Relaxed surfaces of MgZr3N (Pm-3m)

Miller indices refer to the conventional cell with roughly a = 4.5 Å. A slab's termination, or an adsorbate's site, needn't be the most stable one. Unless it was free, the lattice is the bulk crystal's, which may come from another functional.

A (100) slab (2 Mg, 2 N and 6 Zr atoms), relaxed in r2SCAN with the first 5 atoms held:
10
Lattice="4.5184 0 0 0 4.5184 0 0 0 21.7775" pbc="T T F"
N 2.259 2.259 6.125
Zr 2.259 0 6.33
Zr 0 2.259 6.33
Mg 0 0 8.509
Zr 2.259 2.259 8.509
N 2.259 2.259 10.708
Zr 2.259 0 10.826
Zr 0 2.259 10.826
Zr 2.259 2.259 12.888
Mg 0 0 12.957

A (100) slab (2 Mg, 2 N and 6 Zr atoms), relaxed in r2SCAN with the first 5 atoms held:
10
Lattice="4.5184 0 0 0 4.5184 0 0 0 21.7775" pbc="T T F"
Mg 0 0 6.337
Zr 2.259 2.259 6.378
Zr 2.259 0 8.509
Zr 0 2.259 8.509
N 2.259 2.259 8.509
Zr 2.259 2.259 10.749
Mg 0 0 10.792
Zr 2.259 0 12.942
Zr 0 2.259 12.942
N 2.259 2.259 13.142

A (100) slab with H added as an adsorbate (1 H, 4 Mg, 4 N and 12 Zr atoms), relaxed in r2SCAN with the first 10 atoms held:
21
Lattice="4.5184 4.5184 0 -4.5184 4.5184 0 0 0 21.7775" pbc="T T F"
Mg 0 0 6.337
Mg 0 4.518 6.337
Zr -2.259 2.259 6.378
Zr 2.259 2.259 6.378
N -2.259 2.259 8.509
Zr 0 2.259 8.509
N 2.259 2.259 8.509
Zr -2.259 4.518 8.509
Zr 2.259 4.518 8.509
Zr 0 6.778 8.509
Mg 0 0 10.749
Zr -2.259 2.259 10.756
Zr 2.259 2.259 10.756
Mg 0 4.518 10.775
Zr 0 2.275 12.912
Zr -2.243 4.518 12.912
Zr 2.243 4.518 12.912
Zr 0 6.761 12.912
N -2.259 2.259 13.16
N 2.259 2.259 13.16
H 0 0 13.55

A (100) slab with H added as an adsorbate (1 H, 4 Mg, 4 N and 12 Zr atoms), relaxed in r2SCAN with the first 10 atoms held:
21
Lattice="4.5184 4.5184 0 -4.5184 4.5184 0 0 0 21.7775" pbc="T T F"
Mg 0 0 6.337
Mg 0 4.518 6.337
Zr -2.259 2.259 6.378
Zr 2.259 2.259 6.378
N -2.259 2.259 8.509
Zr 0 2.259 8.509
N 2.259 2.259 8.509
Zr -2.259 4.518 8.509
Zr 2.259 4.518 8.509
Zr 0 6.778 8.509
Mg 0 4.52 10.726
Mg 0 9.027 10.729
Zr -2.24 2.26 10.758
Zr 2.24 2.26 10.758
Zr 0 6.442 12.969
N -2.267 2.298 13.111
N 2.267 2.298 13.111
Zr 0 2.616 13.055
Zr -2.648 4.533 13.06
Zr 2.648 4.533 13.06
H 0 0.73 13.907

A (100) slab with N added as an adsorbate (4 Mg, 5 N and 12 Zr atoms), relaxed in r2SCAN with the first 10 atoms held:
21
Lattice="4.5184 4.5184 0 -4.5184 4.5184 0 0 0 21.7775" pbc="T T F"
Mg 0 0 6.337
Mg 0 4.518 6.337
Zr -2.259 2.259 6.378
Zr 2.259 2.259 6.378
N -2.259 2.259 8.509
Zr 0 2.259 8.509
N 2.259 2.259 8.509
Zr -2.259 4.518 8.509
Zr 2.259 4.518 8.509
Zr 0 6.778 8.509
Zr -2.259 2.259 10.748
Zr 2.258 2.258 10.748
Mg 0 4.518 10.826
Mg 4.518 4.518 10.807
Zr 0.001 2.16 13.035
Zr -2.358 4.519 13.035
Zr 2.358 4.519 13.035
Zr 0 6.876 13.035
N -2.259 2.26 13.133
N 2.26 2.26 13.135
N 0 0 13.31

A (100) slab with MgZr beyond the crystal's formula (4 Mg, 3 N and 10 Zr atoms), relaxed in r2SCAN:
17
Lattice="4.5184 0 0 0 4.5184 0 0 0 28.5551" pbc="T T F"
Mg 0 0 7.565
Zr 2.259 2.259 7.641
Zr 2.259 0 9.692
Zr 0 2.259 9.692
N 2.259 2.259 9.827
Mg 0 0 12.024
Zr 2.259 2.259 12.02
Zr 2.259 0 14.278
Zr 0 2.259 14.278
N 2.259 2.259 14.278
Mg 0 0 16.531
Zr 2.259 2.259 16.535
N 2.259 2.259 18.728
Zr 2.259 0 18.864
Zr 0 2.259 18.864
Zr 2.259 2.259 20.915
Mg 0 0 20.99

A (100) slab with Mg4Zr8 beyond the crystal's formula (8 Mg, 4 N and 20 Zr atoms), relaxed in r2SCAN:
32
Lattice="4.5184 0 0 0 9.0367 0 0 0 28.5551" pbc="T T F"
Mg 0 0.021 7.553
Mg 0 4.497 7.553
Zr 2.259 2.259 7.684
Zr 2.259 6.778 7.672
Zr 2.259 0.031 9.686
Zr 0 2.259 9.703
Zr 2.259 4.487 9.686
Zr 0 6.778 9.69
N 2.259 6.778 9.825
Mg 0 0.005 12.014
Zr 2.259 2.259 12.018
Mg 0 4.514 12.014
Zr 2.259 6.778 12.006
Zr 2.259 0 14.278
Zr 0 2.259 14.263
N 2.259 2.259 14.296
Zr 2.259 4.518 14.278
Zr 0 6.778 14.293
N 2.259 6.778 14.259
Zr 2.259 2.259 16.549
Mg 0 4.523 16.541
Zr 2.259 6.778 16.537
Mg 0 9.032 16.541
N 2.259 2.259 18.73
Zr 0 2.259 18.865
Zr 2.259 4.549 18.869
Zr 0 6.778 18.852
Zr 2.259 9.006 18.869
Zr 2.259 2.259 20.883
Zr 2.259 6.778 20.871
Mg 0 4.54 21.002
Mg 0 9.015 21.002

A (100) slab with Mg2 beyond the crystal's formula (8 Mg, 6 N and 18 Zr atoms), relaxed in r2SCAN:
32
Lattice="4.5184 0 0 0 9.0367 0 0 0 28.5551" pbc="T T F"
Mg 0 4.52 7.546
Mg 0 9.035 7.546
Zr 2.259 6.778 7.65
Zr 2.259 0.062 9.689
Zr 2.259 4.456 9.689
Zr 0 6.778 9.678
Zr 0 2.259 9.764
N 2.259 2.259 9.782
N 2.259 6.778 9.767
Zr 2.259 2.259 12.047
Mg 0 4.525 12.002
Zr 2.259 6.778 11.985
Mg 0 9.031 12.002
Zr 2.259 0 14.278
Zr 0 2.259 14.283
N 2.259 2.259 14.304
Zr 2.259 4.518 14.278
Zr 0 6.778 14.272
N 2.259 6.778 14.251
Zr 2.259 6.778 16.508
Mg 0 0.006 16.553
Zr 2.259 2.259 16.57
Mg 0 4.512 16.553
N 2.259 2.259 18.788
Zr 0 6.778 18.791
N 2.259 6.778 18.773
Zr 0 2.259 18.877
Zr 2.259 4.58 18.866
Zr 2.259 8.975 18.866
Zr 2.259 2.259 20.905
Mg 0 0.002 21.009
Mg 0 4.516 21.009
